Relaxed structures from a DFT study of the hcp Ru(0001) / R-3m CaSi2(11-20) junction

They can include metastable forms and reference structures, such as a clean host or a free molecule. Learned potentials proposed many of the starting structures, and made any amorphous part.

One of the parted halves (160 Ru atoms), relaxed in r2SCAN with the first 64 atoms held:
160
Lattice="10.9338 0 0 -2.8138 18.5615 0 0 0 33" pbc="T T F"
Ru -0.007 1.55 6.5
Ru 2.726 1.55 6.5
Ru 5.459 1.55 6.5
Ru 8.193 1.55 6.5
Ru 1.349 3.871 6.5
Ru 4.083 3.871 6.5
Ru 6.816 3.871 6.5
Ru 9.55 3.871 6.5
Ru -0.028 6.191 6.5
Ru 2.706 6.191 6.5
Ru 5.439 6.191 6.5
Ru 8.173 6.191 6.5
Ru 1.329 8.511 6.5
Ru 4.063 8.511 6.5
Ru 6.796 8.511 6.5
Ru 9.529 8.511 6.5
Ru -0.048 10.831 6.5
Ru 2.686 10.831 6.5
Ru 5.419 10.831 6.5
Ru 8.153 10.831 6.5
Ru -1.424 13.151 6.5
Ru 1.309 13.151 6.5
Ru 4.042 13.151 6.5
Ru 6.776 13.151 6.5
Ru -0.068 15.472 6.5
Ru 2.666 15.472 6.5
Ru 5.399 15.472 6.5
Ru 8.133 15.472 6.5
Ru -1.445 17.792 6.5
Ru 1.289 17.792 6.5
Ru 4.022 17.792 6.5
Ru 6.756 17.792 6.5
Ru 1.357 2.317 8.63
Ru 4.091 2.317 8.63
Ru 6.824 2.317 8.63
Ru 9.558 2.317 8.63
Ru -0.019 4.637 8.63
Ru 2.714 4.637 8.63
Ru 5.448 4.637 8.63
Ru 8.181 4.637 8.63
Ru 1.337 6.957 8.63
Ru 4.071 6.957 8.63
Ru 6.804 6.957 8.63
Ru 9.538 6.957 8.63
Ru -0.039 9.277 8.63
Ru 2.694 9.277 8.63
Ru 5.427 9.277 8.63
Ru 8.161 9.277 8.63
Ru -1.416 11.597 8.63
Ru 1.317 11.597 8.63
Ru 4.051 11.597 8.63
Ru 6.784 11.597 8.63
Ru -0.06 13.917 8.63
Ru 2.674 13.917 8.63
Ru 5.407 13.917 8.63
Ru 8.141 13.917 8.63
Ru -1.436 16.238 8.63
Ru 1.297 16.238 8.63
Ru 4.031 16.238 8.63
Ru 6.764 16.238 8.63
Ru -2.813 18.558 8.63
Ru -0.08 18.558 8.63
Ru 2.654 18.558 8.63
Ru 5.387 18.558 8.63
Ru -0.007 1.551 10.76
Ru 2.727 1.551 10.76
Ru 5.46 1.551 10.76
Ru 8.194 1.551 10.76
Ru 1.35 3.871 10.76
Ru 4.084 3.871 10.76
Ru 6.817 3.871 10.76
Ru 9.551 3.871 10.76
Ru -0.027 6.191 10.76
Ru 2.707 6.191 10.76
Ru 5.44 6.191 10.76
Ru 8.174 6.191 10.76
Ru 1.33 8.511 10.76
Ru 4.064 8.511 10.76
Ru 6.797 8.511 10.759
Ru 9.531 8.511 10.76
Ru -0.047 10.832 10.76
Ru 2.686 10.831 10.76
Ru 5.42 10.831 10.76
Ru 8.154 10.831 10.76
Ru -1.424 13.152 10.76
Ru 1.31 13.152 10.76
Ru 4.043 13.151 10.76
Ru 6.777 13.152 10.76
Ru -0.067 15.472 10.76
Ru 2.666 15.472 10.76
Ru 5.4 15.472 10.76
Ru 8.133 15.472 10.76
Ru -1.444 17.792 10.76
Ru 1.29 17.792 10.76
Ru 4.023 17.792 10.76
Ru 6.757 17.792 10.76
Ru 1.357 2.318 12.907
Ru 4.091 2.318 12.906
Ru 6.824 2.318 12.906
Ru 9.558 2.317 12.906
Ru -0.019 4.638 12.907
Ru 2.714 4.638 12.906
Ru 5.447 4.638 12.907
Ru 8.181 4.638 12.906
Ru 1.338 6.958 12.907
Ru 4.07 6.958 12.906
Ru 6.805 6.958 12.906
Ru 9.538 6.958 12.906
Ru -0.039 9.278 12.907
Ru 2.694 9.279 12.906
Ru 5.428 9.278 12.907
Ru 8.161 9.278 12.906
Ru -1.416 11.598 12.906
Ru 1.317 11.598 12.906
Ru 4.051 11.598 12.906
Ru 6.784 11.599 12.906
Ru -0.059 13.919 12.906
Ru 2.674 13.919 12.906
Ru 5.408 13.919 12.906
Ru 8.141 13.919 12.906
Ru -1.436 16.239 12.907
Ru 1.297 16.239 12.906
Ru 4.031 16.239 12.906
Ru 6.764 16.239 12.906
Ru -2.813 18.559 12.906
Ru -0.08 18.559 12.907
Ru 2.654 18.559 12.906
Ru 5.387 18.559 12.907
Ru -0.008 1.555 14.957
Ru 2.726 1.556 14.956
Ru 5.459 1.556 14.956
Ru 8.193 1.556 14.956
Ru 1.348 3.876 14.956
Ru 4.083 3.876 14.956
Ru 6.815 3.876 14.956
Ru 9.55 3.876 14.956
Ru -0.028 6.196 14.956
Ru 2.705 6.195 14.956
Ru 5.439 6.197 14.956
Ru 8.172 6.195 14.956
Ru 1.329 8.516 14.956
Ru 4.063 8.516 14.956
Ru 6.796 8.516 14.956
Ru 9.529 8.516 14.956
Ru -0.048 10.837 14.956
Ru 2.685 10.836 14.956
Ru 5.419 10.837 14.956
Ru 8.152 10.837 14.956
Ru -1.425 13.158 14.956
Ru 1.309 13.156 14.956
Ru 4.042 13.157 14.956
Ru 6.776 13.156 14.956
Ru -0.068 15.477 14.956
Ru 2.666 15.476 14.956
Ru 5.399 15.477 14.956
Ru 8.133 15.476 14.956
Ru -1.445 17.798 14.956
Ru 1.287 17.796 14.956
Ru 4.022 17.797 14.956
Ru 6.754 17.797 14.956

One of the parted halves (30 Ca and 60 Si atoms), relaxed in r2SCAN with the first 36 atoms held:
90
Lattice="10.9338 0 0 -2.8138 18.5615 0 0 0 33" pbc="T T F"
Ca 5.283 1.349 23.279
Si 8.736 2.27 23.279
Si 2.471 2.624 23.279
Si 4.241 4.297 23.279
Si 8.91 4.651 23.279
Ca 1.429 5.573 23.279
Ca 7.99 7.536 23.279
Si 0.509 8.458 23.279
Si 5.178 8.811 23.279
Si 6.947 10.484 23.279
Si 0.683 10.838 23.279
Ca 4.136 11.76 23.279
Ca -0.238 13.723 23.279
Si 3.215 14.645 23.279
Si 7.884 14.998 23.279
Si -1.28 16.671 23.279
Si 3.389 17.025 23.279
Ca 6.842 17.947 23.279
Si 2.887 1.204 25.214
Si 7.557 1.557 25.214
Ca 0.076 2.479 25.214
Ca 6.636 4.442 25.214
Si 10.089 5.364 25.214
Si 3.824 5.718 25.214
Si 5.594 7.391 25.214
Si -0.671 7.744 25.214
Ca 2.782 8.666 25.214
Ca -1.591 10.629 25.214
Si 1.862 11.551 25.214
Si 6.531 11.905 25.214
Si 8.301 13.578 25.214
Si 2.036 13.932 25.214
Ca 5.489 14.853 25.214
Ca 1.116 16.816 25.214
Si 4.568 17.738 25.214
Si -1.696 18.092 25.214
Si 7.851 1.506 17.177
Si 9.771 5.471 17.192
Si -0.375 7.692 17.177
Si 1.543 11.659 17.192
Si 2.331 13.88 17.177
Si 4.25 17.846 17.192
Ca -0.095 2.542 17.316
Ca 2.612 8.729 17.316
Ca 5.319 14.916 17.317
Si 2.918 1.27 17.419
Ca 6.69 4.577 17.39
Si 5.625 7.458 17.418
Ca -1.537 10.764 17.39
Si 8.331 13.644 17.419
Ca 1.17 16.951 17.39
Si 1.189 0.108 18.361
Si 3.897 6.296 18.361
Si 6.602 12.482 18.362
Ca 5.362 1.355 19.224
Ca 8.07 7.542 19.223
Ca -0.158 13.729 19.223
Si 8.423 2.366 19.255
Si 2.413 2.634 19.311
Si 9.083 4.635 19.276
Ca 1.259 5.589 19.268
Si 0.196 8.553 19.255
Si 5.12 8.821 19.31
Si 0.856 10.822 19.276
Ca 3.965 11.776 19.269
Si 2.903 14.74 19.255
Si 7.827 15.009 19.311
Si 3.563 17.009 19.276
Ca 6.672 17.963 19.269
Si 4.264 4.221 19.399
Si 6.971 10.408 19.399
Si -1.256 16.595 19.399
Ca 0.026 2.448 21.211
Ca 2.732 8.635 21.211
Ca 5.439 14.822 21.211
Si 2.889 1.264 21.302
Si 7.648 1.546 21.301
Ca 6.668 4.449 21.29
Si 9.99 5.368 21.31
Si 3.839 5.732 21.275
Si 5.595 7.451 21.302
Si -0.579 7.733 21.301
Ca -1.559 10.636 21.29
Si 1.763 11.555 21.31
Si 6.545 11.919 21.275
Si 8.302 13.639 21.302
Si 2.127 13.92 21.301
Ca 1.148 16.823 21.29
Si 4.469 17.743 21.31
Si -1.682 18.107 21.275

One of the parted halves (30 Ca and 60 Si atoms, net moment 1.3 μB), relaxed in r2SCAN with the first 36 atoms held:
90
Lattice="10.9338 0 0 -2.8138 18.5615 0 0 0 33" pbc="T T F"
Ca 5.283 1.349 23.279
Si 8.736 2.27 23.279
Si 2.471 2.624 23.279
Si 4.241 4.297 23.279
Si 8.91 4.651 23.279
Ca 1.429 5.573 23.279
Ca 7.99 7.536 23.279
Si 0.509 8.458 23.279
Si 5.178 8.811 23.279
Si 6.947 10.484 23.279
Si 0.683 10.838 23.279
Ca 4.136 11.76 23.279
Ca -0.238 13.723 23.279
Si 3.215 14.645 23.279
Si 7.884 14.998 23.279
Si -1.28 16.671 23.279
Si 3.389 17.025 23.279
Ca 6.842 17.947 23.279
Si 2.887 1.204 25.214
Si 7.557 1.557 25.214
Ca 0.076 2.479 25.214
Ca 6.636 4.442 25.214
Si 10.089 5.364 25.214
Si 3.824 5.718 25.214
Si 5.594 7.391 25.214
Si -0.671 7.744 25.214
Ca 2.782 8.666 25.214
Ca -1.591 10.629 25.214
Si 1.862 11.551 25.214
Si 6.531 11.905 25.214
Si 8.301 13.578 25.214
Si 2.036 13.932 25.214
Ca 5.489 14.853 25.214
Ca 1.116 16.816 25.214
Si 4.568 17.738 25.214
Si -1.696 18.092 25.214
Si 7.855 1.51 17.176
Si 9.779 5.472 17.193
Si -0.369 7.694 17.176
Si 1.552 11.659 17.192
Si 2.337 13.881 17.176
Si 4.255 17.85 17.193
Ca -0.089 2.541 17.322
Ca 2.618 8.732 17.321
Ca 5.321 14.92 17.319
Si 2.926 1.271 17.433
Ca 6.694 4.582 17.391
Si 5.634 7.463 17.424
Ca -1.532 10.765 17.389
Si 8.342 13.646 17.419
Ca 1.172 16.955 17.39
Si 1.191 0.099 18.346
Si 6.609 12.483 18.345
Si 3.907 6.301 18.364
Ca 5.368 1.354 19.223
Ca 8.075 7.542 19.22
Ca -0.153 13.726 19.221
Si 8.429 2.366 19.256
Si 2.421 2.636 19.326
Si 9.086 4.636 19.276
Ca 1.265 5.592 19.271
Si 0.2 8.553 19.256
Si 5.126 8.821 19.323
Si 0.86 10.822 19.275
Ca 3.971 11.779 19.27
Si 2.908 14.74 19.255
Si 7.829 15.001 19.32
Si 3.565 17.01 19.275
Ca 6.675 17.963 19.268
Si 4.265 4.222 19.396
Si 6.971 10.41 19.392
Si -1.259 16.589 19.388
Ca 0.024 2.447 21.212
Ca 2.731 8.636 21.211
Ca 5.438 14.823 21.212
Si 2.887 1.256 21.302
Si 7.647 1.546 21.301
Ca 6.671 4.447 21.288
Si 9.992 5.368 21.31
Si 3.842 5.733 21.284
Si 5.597 7.447 21.305
Si -0.579 7.733 21.3
Ca -1.557 10.634 21.287
Si 1.765 11.555 21.31
Si 6.547 11.917 21.284
Si 8.301 13.633 21.304
Si 2.127 13.921 21.3
Ca 1.148 16.821 21.285
Si 4.47 17.742 21.31
Si -1.684 18.1 21.275
